Relaxed surfaces of GdNi5 (P6/mmm)

Miller indices refer to the conventional cell with roughly a = 4.9 Å, c = 4.0 Å. A slab's termination, or an adsorbate's site, needn't be the most stable one. Unless it was free, the lattice is the bulk crystal's, which may come from another functional.

A (0001) slab (3 Gd and 15 Ni atoms, net moment 15.8 μB), relaxed in RPBE with the first 9 atoms held:
18
Lattice="4.9576 0 0 -2.4788 4.2934 0 0 0 25.3893" pbc="T T F"
Ni 2.479 1.431 6.461
Ni 0 2.862 6.461
Gd 0 0 6.571
Ni 2.479 0 8.436
Ni -1.239 2.147 8.436
Ni 1.239 2.147 8.436
Gd 0 0 10.444
Ni 2.479 1.431 10.444
Ni 0 2.862 10.444
Ni 2.479 0 12.446
Ni -1.239 2.147 12.446
Ni 1.239 2.147 12.446
Ni 2.479 1.431 14.432
Ni 0 2.862 14.432
Gd 0 0 14.529
Ni 2.479 0 16.391
Ni -1.239 2.147 16.391
Ni 1.239 2.147 16.391

A (0001) slab (3 Gd and 15 Ni atoms, net moment 15.8 μB), relaxed in RPBE with the first 9 atoms held:
18
Lattice="4.9576 0 0 -2.4788 4.2934 0 0 0 25.3893" pbc="T T F"
Ni 2.479 0 6.498
Ni -1.239 2.147 6.498
Ni 1.239 2.147 6.498
Gd 0 0 8.36
Ni 2.479 1.431 8.457
Ni 0 2.862 8.457
Ni 2.479 0 10.444
Ni -1.239 2.147 10.444
Ni 1.239 2.147 10.444
Gd 0 0 12.385
Ni 2.479 1.431 12.454
Ni 0 2.862 12.454
Ni 2.479 0 14.452
Ni -1.239 2.147 14.452
Ni 1.239 2.147 14.452
Gd 0 0 16.295
Ni 2.479 1.431 16.428
Ni 0 2.862 16.428

A (0001) slab with O added as an adsorbate (9 Gd, 45 Ni and 1 O atoms, net moment 46.7 μB), relaxed in RPBE with the first 27 atoms held:
55
Lattice="0 8.5869 0 -7.4365 4.2934 0 0 0 25.3893" pbc="T T F"
Ni -3.718 2.147 6.498
Ni -1.239 2.147 6.498
Ni -4.958 4.293 6.498
Ni 0 4.293 6.498
Ni -6.197 6.44 6.498
Ni -3.718 6.44 6.498
Ni -1.239 6.44 6.498
Ni -2.479 8.587 6.498
Ni -6.197 10.734 6.498
Gd 0 0 8.36
Gd -2.479 4.293 8.36
Gd -4.958 8.587 8.36
Ni -2.479 1.431 8.457
Ni -4.958 2.862 8.457
Ni 0 2.862 8.457
Ni -4.958 5.725 8.457
Ni 0 5.725 8.457
Ni -2.479 7.156 8.457
Ni -3.718 2.147 10.444
Ni -1.239 2.147 10.444
Ni -4.958 4.293 10.444
Ni 0 4.293 10.444
Ni -6.197 6.44 10.444
Ni -3.718 6.44 10.444
Ni -1.239 6.44 10.444
Ni -2.479 8.587 10.444
Ni -6.197 10.734 10.444
Gd -0.003 0.006 12.427
Gd -2.477 4.289 12.385
Gd -4.956 8.584 12.397
Ni -7.434 10.032 12.448
Ni -4.971 11.454 12.448
Ni -4.966 5.716 12.453
Ni -7.422 7.16 12.456
Ni -2.467 7.158 12.453
Ni -2.49 10.007 12.456
Ni -1.24 2.148 14.409
Ni -4.964 4.283 14.448
Ni -3.714 6.433 14.424
Ni -1.227 6.44 14.448
Ni -7.409 8.588 14.449
Ni -3.733 10.71 14.449
Ni -6.185 6.441 14.477
Ni -2.485 8.577 14.477
Ni -6.191 10.723 14.457
Gd -2.463 4.266 16.309
Gd -4.948 8.571 16.29
Ni -4.957 2.867 16.423
Ni -4.847 5.677 16.416
Ni -0.005 5.726 16.423
Ni -2.493 7.036 16.416
Gd -0.029 0.051 16.477
Ni -2.516 1.48 16.452
Ni -0.024 2.919 16.452
O -1.006 1.742 17.558
